Relaxed surfaces of Ir2RuZnGa2Ge2 (Pnna)

Miller indices refer to the conventional cell with roughly a = 5.8 Å, b = 5.8 Å, c = 14.2 Å. A slab's termination, or an adsorbate's site, needn't be the most stable one. Unless it was free, the lattice is the bulk crystal's, which may come from another functional.

A (103) slab (24 Ga, 24 Ge, 24 Ir, 12 Ru and 12 Zn atoms), relaxed in r2SCAN:
96
Lattice="5.7781 0 0 0 22.5755 0 0 0 25.3532" pbc="T T F"
Ga 4.404 4.759 7.425
Ga 4.264 16.047 7.425
Ge 1.37 0.908 7.689
Ge 1.519 12.196 7.689
Zn 4.499 8.251 8.036
Zn 4.169 19.539 8.036
Ge 1.758 4.328 8.08
Ge 1.131 15.616 8.08
Ru 5.7 2.866 8.517
Ru 2.967 14.153 8.517
Ga 4.682 0.575 8.63
Ir 0.141 10.406 8.611
Ga 3.985 11.863 8.63
Ir 2.748 21.694 8.611
Ga 1.148 8.122 8.663
Ga 1.741 19.41 8.663
Ir 2.899 6.339 8.803
Ir 5.768 17.626 8.803
Ir 2.796 2.225 9.254
Ru 5.767 5.886 9.349
Ir 0.093 13.513 9.254
Ru 2.901 17.174 9.349
Ir 2.97 9.625 9.528
Ir 5.697 20.913 9.528
Ge 4.013 4.242 10.001
Ge 4.654 15.53 10.001
Zn 1.291 0.394 10.343
Zn 1.598 11.682 10.343
Ge 4.017 7.54 10.589
Ge 4.651 18.828 10.589
Ga 0.846 3.175 10.762
Ga 2.043 14.463 10.762
Ga 4.986 10.102 10.899
Ga 3.681 21.39 10.899
Ge 1.68 5.841 11.065
Ge 1.209 17.129 11.065
Zn 4.257 1.627 11.356
Zn 4.41 12.915 11.356
Ge 1.792 9.037 11.656
Ge 1.097 20.325 11.656
Ir 2.838 3.795 12.185
Ru 0.008 7.492 12.193
Ir 0.051 15.083 12.185
Ru 2.881 18.78 12.193
Ga 4.862 5.244 12.541
Ir 2.906 11.078 12.461
Ga 3.805 16.532 12.541
Ir 5.762 22.365 12.461
Ga 1.973 1.475 12.812
Ga 0.916 12.763 12.812
Ir 2.873 6.929 12.892
Ir 0.016 18.217 12.892
Ir 5.727 2.924 13.169
Ru 5.77 10.515 13.16
Ir 2.94 14.212 13.169
Ru 2.897 21.803 13.16
Ge 3.986 8.97 13.698
Ge 4.681 20.257 13.698
Zn 1.368 5.092 13.997
Zn 1.521 16.38 13.997
Ge 4.569 0.878 14.288
Ge 4.098 12.166 14.288
Ga 0.792 7.905 14.454
Ga 2.097 19.193 14.454
Ga 3.735 3.544 14.591
Ga 4.932 14.832 14.591
Ge 1.761 10.467 14.765
Ge 1.128 21.754 14.765
Zn 4.18 6.325 15.011
Zn 4.487 17.613 15.011
Ge 1.124 2.477 15.352
Ge 1.765 13.765 15.352
Ir 2.808 8.382 15.825
Ir 0.081 19.67 15.825
Ru 2.877 0.833 16.005
Ru 0.012 12.121 16.005
Ir 5.685 4.494 16.099
Ir 2.982 15.782 16.099
Ir 0.01 0.381 16.55
Ir 2.879 11.668 16.55
Ga 1.793 6.144 16.723
Ir 5.637 7.601 16.743
Ga 4.63 9.885 16.69
Ga 1.096 17.432 16.723
Ir 3.03 18.888 16.743
Ga 4.037 21.173 16.69
Ru 2.811 3.854 16.836
Ru 0.078 15.141 16.836
Ge 4.647 2.391 17.273
Zn 1.28 9.756 17.317
Ge 4.02 13.679 17.273
Zn 1.609 21.043 17.317
Ge 4.259 5.811 17.664
Ge 4.408 17.099 17.664
Ga 1.515 1.96 17.928
Ga 1.374 13.248 17.928

A (103) slab (24 Ga, 24 Ge, 24 Ir, 12 Ru and 12 Zn atoms), relaxed in r2SCAN with the first 40 atoms held:
96
Lattice="5.7781 0 0 0 22.5755 0 0 0 25.9427" pbc="T T F"
Ge 4.675 0.884 10.885
Ge 3.992 12.172 10.885
Ga 0.849 7.753 11.087
Ga 2.04 19.04 11.087
Ga 3.738 3.535 11.18
Ga 4.929 14.823 11.18
Ge 1.786 10.404 11.382
Ge 1.103 21.692 11.382
Zn 4.334 6.299 11.661
Zn 4.334 17.587 11.661
Ge 1.103 2.338 12.055
Ge 1.786 13.625 12.055
Ir 2.889 8.351 12.446
Ir 0 19.639 12.446
Ru 2.889 0.81 12.466
Ru 0 12.098 12.466
Ir 0 4.392 12.69
Ga 4.929 9.806 12.739
Ir 2.889 15.679 12.69
Ga 3.738 21.094 12.739
Ga 2.04 6.05 13.203
Ga 0.849 17.338 13.203
Ir 0 0.177 13.252
Ir 2.889 11.465 13.252
Ru 2.889 3.759 13.477
Ir 0 7.505 13.497
Ru 0 15.047 13.477
Ir 2.889 18.793 13.497
Ge 4.675 2.231 13.888
Ge 3.992 13.519 13.888
Zn 1.445 9.557 14.282
Zn 1.445 20.845 14.282
Ge 4.675 5.452 14.56
Ge 3.992 16.74 14.56
Ga 2.04 1.033 14.763
Ga 0.849 12.321 14.763
Ga 3.738 8.104 14.855
Ga 4.929 19.392 14.855
Ge 1.103 3.685 15.057
Ge 1.786 14.972 15.057
Ga 4.485 9.426 7.698
Ga 4.182 20.714 7.698
Ga 1.315 5.468 8.09
Ga 1.574 16.755 8.09
Zn 4.192 1.534 8.336
Zn 4.475 12.822 8.336
Ge 1.761 8.925 8.36
Ge 1.128 20.212 8.36
Ru 5.689 7.485 8.826
Ru 2.978 18.772 8.826
Ir 2.827 3.702 8.889
Ge 4.658 5.241 8.883
Ir 0.062 14.989 8.889
Ge 4.009 16.529 8.883
Ga 1.766 1.418 9.047
Ga 1.123 12.705 9.047
Ir 2.922 10.917 9.107
Ir 5.745 22.205 9.107
Ir 2.838 6.815 9.57
Ir 0.051 18.103 9.57
Ru 0.031 10.464 9.731
Ru 2.858 21.752 9.731
Ir 5.733 3.004 9.799
Ir 2.934 14.292 9.799
Ge 4.014 8.86 10.256
Ge 4.654 20.147 10.256
Zn 1.432 4.967 10.699
Zn 1.457 16.254 10.699
Zn 4.321 10.89 15.244
Zn 4.346 22.177 15.244
Ge 1.125 6.997 15.687
Ge 1.765 18.284 15.687
Ir 0.045 1.565 16.144
Ir 2.844 12.852 16.144
Ru 2.92 5.392 16.212
Ru 5.747 16.68 16.212
Ir 5.727 9.041 16.373
Ir 2.94 20.329 16.373
Ir 0.033 4.939 16.835
Ir 2.856 16.227 16.835
Ga 4.012 3.151 16.896
Ga 4.655 14.439 16.896
Ir 2.951 0.867 17.054
Ru 2.8 8.372 17.117
Ge 1.769 10.615 17.06
Ir 5.716 12.155 17.054
Ru 0.089 19.659 17.117
Ge 1.12 21.903 17.06
Zn 1.586 3.034 17.607
Ge 4.65 6.932 17.583
Zn 1.303 14.322 17.607
Ge 4.017 18.219 17.583
Ga 4.204 10.389 17.853
Ga 4.463 21.676 17.853
Ga 1.596 6.43 18.245
Ga 1.293 17.718 18.245

A (013) slab (24 Ga, 24 Ge, 24 Ir, 12 Ru and 12 Zn atoms), relaxed in r2SCAN:
96
Lattice="5.8634 0 0 0 22.3767 0 0 0 25.3819" pbc="T T F"
Zn 0.312 19.879 7.322
Ge 2.854 12.713 7.523
Ge 2.896 1.459 7.787
Ga 2.965 20.176 7.794
Ga 0.118 16.613 7.894
Ga 5.704 5.352 8.015
Ga 2.904 9.082 7.967
Ir 1.534 14.547 8.518
Ru 1.438 21.964 8.522
Ir 4.349 3.262 8.587
Ru 4.405 10.978 8.589
Ge 5.469 13.156 8.61
Zn 2.597 16.849 8.575
Ir 4.497 18.458 8.644
Zn 3.283 5.564 8.665
Ir 1.405 7.17 8.704
Ge 0.403 1.823 8.786
Ge 0.421 9.398 8.811
Ru 1.468 11.545 9.283
Ru 4.339 0.45 9.524
Ir 1.373 4.053 9.528
Ir 4.492 15.312 9.467
Ir 4.452 7.963 9.642
Ge 5.272 20.638 9.613
Ir 1.406 19.211 9.75
Ga 3.066 13.349 10.197
Ga 2.916 2.281 10.481
Ge 3.423 10.329 10.622
Ga 5.658 17.301 10.584
Ga 0.234 6.107 10.651
Ge 2.33 21.548 10.695
Ge 2.394 7.775 10.917
Zn 0.679 14.798 10.93
Ge 3.435 18.879 10.94
Zn 5.198 3.696 10.987
Ga 5.781 11.909 11.159
Ga 5.822 0.866 11.455
Ga 3.161 15.971 11.53
Ga 2.614 4.842 11.646
Ge 5.387 8.617 11.878
Ir 4.338 21.136 12.041
Ir 1.512 9.965 12.051
Ge 0.512 19.793 12.095
Ir 4.454 13.854 12.308
Ru 4.389 6.454 12.402
Ru 1.468 17.6 12.369
Ir 1.409 2.691 12.451
Zn 2.391 12.339 12.566
Zn 3.472 1.089 12.816
Ir 4.454 10.737 12.931
Ru 1.474 6.974 12.98
Ru 4.395 18.205 13.013
Ir 1.41 21.951 13.074
Ir 4.351 3.463 13.331
Ir 1.526 14.669 13.341
Ge 5.352 16.012 13.287
Ge 0.476 4.811 13.504
Ga 3.249 8.586 13.735
Ga 0.041 12.562 13.927
Ga 2.703 19.833 13.852
Ga 0.082 1.519 14.223
Zn 0.665 9.732 14.394
Ge 2.428 16.925 14.442
Ge 3.469 5.653 14.465
Zn 5.184 21.007 14.452
Ga 5.629 7.321 14.731
Ge 3.533 14.257 14.687
Ge 2.441 3.099 14.76
Ga 0.206 18.504 14.798
Ga 2.947 11.148 14.901
Ga 2.797 0.079 15.185
Ir 4.457 16.594 15.632
Ir 1.411 5.465 15.74
Ge 0.592 15.167 15.768
Ir 4.49 9.375 15.853
Ru 1.525 12.978 15.857
Ir 1.371 20.493 15.915
Ru 4.396 1.883 16.098
Ge 5.442 4.03 16.571
Ge 5.461 11.605 16.595
Ir 4.459 6.258 16.677
Zn 2.58 7.864 16.717
Ir 1.366 17.346 16.738
Ge 0.394 0.272 16.772
Ru 1.459 2.451 16.793
Ir 1.515 10.166 16.795
Zn 3.266 18.956 16.807
Ru 4.425 13.841 16.86
Ir 4.329 21.258 16.863
Ga 2.96 4.346 17.415
Ga 0.16 8.076 17.367
Ga 5.745 19.191 17.487
Ge 2.968 11.969 17.595
Ga 2.898 15.628 17.588
Ge 3.009 0.715 17.859
Zn 5.552 15.926 18.06

A (112) slab (24 Ga, 24 Ge, 24 Ir, 12 Ru and 12 Zn atoms), relaxed in r2SCAN:
96
Lattice="8.232 0 0 -0.1206 16.3704 0 0 0 26.1128" pbc="T T F"
Ga 3.029 14.667 7.643
Ir 0.841 13.455 7.761
Ge 0.962 2.415 7.878
Ga 6.696 13.965 8.035
Zn 0.862 15.915 7.968
Ir 2.972 1.123 8.147
Ge 5.235 1.775 8.186
Ge 4.808 12.114 8.726
Ge 1.375 11.444 8.836
Ru 7.123 11.386 8.891
Ir 4.937 15.531 8.947
Ru 7.145 3.073 8.993
Ga 7.152 0.355 9.088
Ga 5.108 4.596 9.121
Ir 5.047 7.186 9.249
Zn 7.249 5.778 9.432
Ge 6.535 9.126 9.553
Ge 3.496 9.049 9.861
Ir 3.012 13.287 9.924
Ge 2.958 2.576 10.145
Ru 0.95 9.446 10.104
Zn 0.419 14.085 10.104
Ru 0.938 1.095 10.231
Ga 0.8 4.142 10.238
Ga 2.724 15.855 10.177
Ir 3.056 5.141 10.298
Ga 1.497 7.05 10.722
Zn 5.465 13.668 10.785
Ir 4.929 10.973 10.936
Ga 7.616 11.705 11.192
Ge 5.062 0.377 11.269
Ge 7.3 2.133 11.32
Ir 5.044 2.969 11.291
Ir 7.191 7.464 11.358
Ga 2.384 11.364 11.43
Ir 7.035 15.576 11.449
Ga 4.396 6.89 11.51
Zn 6.507 5.013 12.022
Ru 2.982 9.054 12.315
Ru 3.057 0.956 12.446
Ge 0.359 9.359 12.42
Ga 3.331 14.113 12.352
Ge 1.013 15.885 12.384
Ge 5.765 9.304 12.49
Ir 0.931 13.304 12.475
Ir 0.943 5.219 12.554
Zn 3.508 4.522 12.743
Ga 1.346 2.703 12.81
Ga 6.765 13.667 13.303
Zn 4.604 11.848 13.369
Ir 7.18 3.066 13.638
Ge 2.346 7.066 13.622
Ir 7.169 11.152 13.559
Ge 7.098 0.486 13.729
Ge 7.753 7.011 13.693
Ru 5.055 15.415 13.667
Ga 4.78 2.257 13.761
Ru 5.129 7.316 13.798
Zn 1.604 11.357 14.091
Ga 3.715 9.481 14.603
Ir 1.077 0.794 14.664
Ga 5.727 5.007 14.683
Ir 0.92 8.906 14.755
Ir 3.067 13.401 14.822
Ge 0.812 14.238 14.793
Ge 3.05 15.993 14.843
Ga 0.496 4.665 14.921
Ir 3.182 5.398 15.177
Zn 2.646 2.703 15.328
Ga 6.615 9.32 15.39
Ir 5.056 11.229 15.815
Ga 5.388 0.516 15.936
Ga 7.311 12.228 15.875
Ru 7.173 15.275 15.882
Zn 7.692 2.285 16.009
Ru 7.162 6.924 16.009
Ge 5.153 13.795 15.968
Ir 5.099 3.083 16.189
Ge 4.615 7.321 16.252
Ge 1.577 7.244 16.56
Zn 0.863 10.592 16.681
Ir 3.065 9.184 16.864
Ga 3.004 11.774 16.992
Ga 0.96 16.016 17.025
Ru 0.966 13.297 17.12
Ir 3.175 0.84 17.166
Ru 0.989 4.985 17.222
Ge 6.736 4.926 17.277
Ge 3.304 4.257 17.387
Ge 2.877 14.596 17.927
Ir 5.14 15.248 17.966
Zn 7.249 0.455 18.145
Ga 1.415 2.406 18.078
Ge 7.149 13.955 18.235
Ir 7.27 2.915 18.351
Ga 5.082 1.703 18.47

A (110) slab (24 Ga, 24 Ge, 24 Ir, 12 Ru and 12 Zn atoms), relaxed in r2SCAN:
96
Lattice="8.232 0 0 0 14.1506 0 0 0 25.9431" pbc="T T F"
Ga 5.26 1.954 7.308
Ga 1.259 4.623 7.366
Ge 0.824 13.304 7.384
Ge 0.369 7.825 7.539
Zn 4.464 10.333 7.564
Ge 5.648 7.831 7.705
Ir 7.204 5.734 7.823
Ru 2.946 7.915 7.863
Ir 7.136 9.821 7.911
Zn 1.54 10.289 7.939
Ru 7.143 0.476 8.026
Ir 3.104 3.004 7.96
Ir 2.962 12.389 8.044
Ga 4.81 4.742 8.198
Ge 5.242 13.193 8.243
Ga 0.831 2.008 8.309
Ge 3.002 0.649 8.988
Zn 6.924 3.261 9.193
Ga 7.54 11.964 9.34
Ge 2.482 6.312 9.604
Ru 5.068 6.701 9.799
Ga 3.636 9.175 9.769
Ir 1.002 4.263 9.876
Ir 0.957 8.518 9.878
Ir 5.129 11.29 9.948
Ir 5.06 1.517 9.963
Ge 7.768 6.35 10.017
Ru 1.048 13.713 9.995
Ga 6.582 9.194 10.165
Ge 7.241 0.675 10.512
Zn 3.346 3.349 10.503
Ga 2.724 11.948 10.51
Ga 1.22 2.038 11.301
Ge 4.981 13.411 11.312
Ga 5.575 4.82 11.426
Zn 0.533 10.535 11.549
Ir 7.173 2.882 11.892
Ir 3.071 5.558 11.881
Ge 4.523 7.789 11.872
Ir 7.192 12.598 11.941
Ru 3.064 0.534 11.98
Ru 7.188 7.648 11.957
Ir 3.056 9.931 12.039
Ge 1.623 7.844 12.091
Ga 0.497 4.872 12.228
Ga 4.844 2.136 12.501
Zn 5.578 10.63 12.46
Ge 1.148 13.384 12.579
Ge 7.084 0.767 13.364
Ga 3.388 12.014 13.442
Zn 2.654 3.521 13.483
Ga 7.735 9.279 13.715
Ir 5.176 4.22 13.905
Ge 6.608 6.307 13.852
Ir 1.04 1.553 14.002
Ru 1.044 6.503 13.986
Ru 5.168 13.617 13.963
Ge 3.709 6.362 14.071
Ir 5.161 8.593 14.062
Ir 1.059 11.269 14.051
Zn 7.699 3.615 14.394
Ga 2.657 9.33 14.517
Ge 3.251 0.739 14.631
Ga 7.012 12.112 14.642
Ga 5.508 2.202 15.433
Zn 4.886 10.802 15.44
Ge 0.991 13.475 15.432
Ga 1.65 4.957 15.778
Ru 7.184 0.438 15.948
Ge 0.464 7.801 15.926
Ir 3.103 2.861 15.995
Ir 3.172 12.634 15.98
Ir 7.275 5.632 16.066
Ru 3.164 7.45 16.144
Ir 7.23 9.888 16.067
Ga 4.596 4.976 16.174
Ge 5.75 7.839 16.339
Ga 0.692 2.187 16.603
Zn 1.308 10.889 16.751
Ge 5.23 13.502 16.955
Ga 7.401 12.143 17.634
Ge 2.99 0.958 17.701
Ga 3.422 9.409 17.745
Ir 5.27 1.761 17.899
Ru 1.089 13.674 17.917
Zn 6.692 3.862 18.005
Ir 1.096 4.329 18.032
Ir 5.128 11.147 17.983
Ru 5.286 6.236 18.08
Ir 1.028 8.416 18.12
Ge 2.584 6.32 18.238
Zn 3.768 3.818 18.379
Ge 7.863 6.326 18.405
Ge 7.408 0.847 18.559
Ga 6.973 9.527 18.577
Ga 2.972 12.197 18.635
